Relaxed structures: I4/mcm Ni2B(101) on P63/mmc Cr2AlC(0001)

3 cells of Ni2B(101) on 7 of Cr2AlC(0001), with [010] along [1-100]; the film is strained by +1.9% and −0.6% in the plane and −0.4% along its normal. The learned potential PET-MAD placed the film on the substrate, for up to three pairs of terminations. DFT then relaxed up to 6 Å on each side of the interface, with the rest of the substrate held and the rest of the film rigid, and the same atoms of each slab alone.

The strained slab of I4/mcm Ni2B(101) alone (21 B and 42 Ni atoms), relaxed in r2SCAN+rVV10:
63
Lattice="0 4.8917 0 -9.8848 -2.4459 0 0 0 23.04" pbc="T T F"
Ni -3.909 -0.329 6.584
Ni -7.203 2.117 6.584
Ni -0.613 2.118 6.584
B -8.575 -1.176 6.84
B -5.28 1.269 6.841
B -1.985 3.716 6.841
Ni -6.607 -0.287 6.99
Ni -3.311 2.16 6.989
Ni -0.017 4.606 6.99
Ni -8.612 0.476 8.049
Ni -2.022 0.476 8.049
Ni -5.317 2.921 8.049
B -6.655 1.28 8.31
B -0.065 1.28 8.311
B -3.36 3.726 8.31
Ni -7.998 -1.979 8.632
Ni -4.703 0.467 8.633
Ni -1.408 2.913 8.633
Ni -6.706 -0.33 9.676
Ni -3.411 2.115 9.676
Ni -0.116 4.562 9.676
B -4.76 -1.174 9.934
B -8.055 1.272 9.934
B -1.465 1.272 9.934
Ni -9.399 -0.336 10.174
Ni -2.809 -0.336 10.174
Ni -6.104 2.11 10.174
Ni -8.106 -1.986 11.258
Ni -4.811 0.46 11.258
Ni -1.516 2.906 11.258
B -6.156 -1.153 11.52
B -9.451 1.293 11.52
B -2.861 1.293 11.52
Ni -7.503 0.46 11.784
Ni -0.913 0.46 11.784
Ni -4.208 2.906 11.784
Ni -9.504 -0.331 12.855
Ni -2.914 -0.331 12.855
Ni -6.209 2.115 12.855
B -7.556 -1.173 13.112
B -4.261 1.273 13.112
B -0.966 3.719 13.112
Ni -5.606 -0.334 13.354
Ni -8.9 2.111 13.354
Ni -2.311 2.112 13.354
Ni -7.603 0.472 14.388
Ni -1.013 0.472 14.388
Ni -4.308 2.918 14.388
B -8.961 -1.164 14.725
B -5.666 1.282 14.725
B -2.371 3.728 14.725
Ni -3.705 0.478 14.992
Ni -7 2.924 14.992
Ni -0.41 2.924 14.992
Ni -5.713 -0.275 16.05
Ni -9.008 2.171 16.05
Ni -2.418 2.171 16.05
B -7.048 1.271 16.204
B -0.458 1.271 16.204
B -3.753 3.717 16.204
Ni -8.422 -0.315 16.444
Ni -1.832 -0.315 16.444
Ni -5.127 2.131 16.444

The interface (14 Al, 21 B, 14 C, 28 Cr and 42 Ni atoms), relaxed in r2SCAN+rVV10:
119
Lattice="0 4.8917 0 -9.8848 -2.4459 0 0 0 35.84" pbc="T T F"
Cr -9.883 -0.815 6.828
Cr -7.058 -0.815 6.828
Cr -4.234 -0.815 6.828
Cr -8.47 1.631 6.828
Cr -5.646 1.631 6.828
Cr -2.822 1.631 6.828
Cr -1.41 4.077 6.828
C -9.883 -2.445 7.84
C -8.471 0.001 7.84
C -5.647 0.001 7.84
C -2.823 0.001 7.84
C -7.059 2.447 7.84
C -4.235 2.447 7.84
C -1.411 2.447 7.84
Cr -8.469 -1.629 8.934
Cr -9.881 0.816 8.934
Cr -7.057 0.817 8.934
Cr -4.232 0.817 8.934
Cr -1.408 0.817 8.934
Cr -5.645 3.262 8.934
Cr -2.82 3.262 8.934
Al -7.061 -0.815 11.033
Al -4.236 -0.815 11.033
Al -8.473 1.631 11.033
Al -5.649 1.631 11.033
Al -2.824 1.631 11.033
Al 0 1.631 11.033
Al -1.412 4.076 11.033
Cr -8.47 -1.634 13.118
Cr -9.875 0.812 13.11
Cr -7.06 0.818 13.117
Cr -4.242 0.813 13.107
Cr -1.402 0.814 13.102
Cr -5.648 3.258 13.115
Cr -2.827 3.257 13.099
C -8.471 0 14.187
C -5.646 -0.005 14.185
C -2.821 0.002 14.159
C -9.876 2.441 14.186
C -7.061 2.449 14.191
C -4.241 2.443 14.18
C -1.414 2.442 14.166
Cr -7.065 -0.811 15.246
Cr -4.218 -0.81 15.243
Cr -5.653 1.623 15.249
Cr -2.828 1.629 15.225
Cr -1.414 4.074 15.214
Cr -8.467 1.627 15.262
Cr -0.006 1.635 15.251
Al -5.64 3.211 17.198
Al -8.453 -1.562 17.252
Al -1.35 0.742 17.258
Al -4.239 0.796 17.324
Al -0.107 3.216 17.293
Al -2.871 3.283 17.308
Al -7.023 0.79 17.596
Ni -5.58 -0.495 19.147
Ni -8.794 1.849 19.05
Ni -2.352 1.808 19.073
Ni -5.029 1.92 19.312
Ni -1.678 4.229 19.271
B -6.926 2.787 19.399
Ni -8.296 -0.567 19.454
B -3.658 0.296 19.503
B -0.349 2.699 19.492
Ni -0.401 1.017 20.593
Ni -6.931 1.101 20.604
Ni -3.629 3.506 20.608
B -4.965 0.312 20.923
B -8.272 2.74 20.872
B -1.68 2.707 20.861
Ni -6.332 -1.341 21.212
Ni -9.616 1.098 21.191
Ni -3.022 1.099 21.235
Ni -8.342 -0.554 22.22
Ni -5.036 1.907 22.228
Ni -1.732 4.322 22.22
B -9.681 -2.159 22.482
B -6.377 0.296 22.475
B -3.081 2.736 22.49
Ni -4.418 -0.554 22.747
Ni -7.724 1.894 22.738
Ni -1.118 1.887 22.742
Ni -6.424 -1.345 23.812
Ni -9.719 1.101 23.812
Ni -3.129 1.101 23.812
B -7.769 0.268 24.075
B -1.179 0.268 24.075
B -4.474 2.714 24.075
Ni -9.116 -1.345 24.338
Ni -5.821 1.101 24.338
Ni -2.526 3.547 24.338
Ni -4.527 -0.553 25.41
Ni -7.822 1.892 25.41
Ni -1.233 1.892 25.41
B -9.169 0.288 25.666
B -2.579 0.288 25.666
B -5.874 2.734 25.666
Ni -7.219 -0.55 25.909
Ni -3.924 1.895 25.909
Ni -0.629 4.341 25.909
Ni -9.216 -1.357 26.942
Ni -5.921 1.089 26.942
Ni -2.626 3.535 26.942
B -3.984 0.279 27.279
B -7.279 2.725 27.279
B -0.689 2.725 27.279
Ni -8.613 1.083 27.547
Ni -2.023 1.083 27.547
Ni -5.318 3.529 27.547
Ni -7.326 -0.61 28.605
Ni -4.031 1.836 28.605
Ni -0.736 4.282 28.605
B -5.366 0.29 28.759
B -8.661 2.736 28.759
B -2.071 2.736 28.759
Ni -3.445 -0.57 28.998
Ni -6.74 1.876 28.998
Ni -0.15 1.876 28.998
